Relaxed crystal structures

VO2 (Pbcn), relaxed in PBEsol:
{"group": "Pbcn", "cell": {"a": 4.409, "b": 5.39, "c": 4.798}, "sites": [["V", "4c", 0, 0.1537, 0.25], ["O", "8d", 0.2678, 0.3723, 0.4144]]}
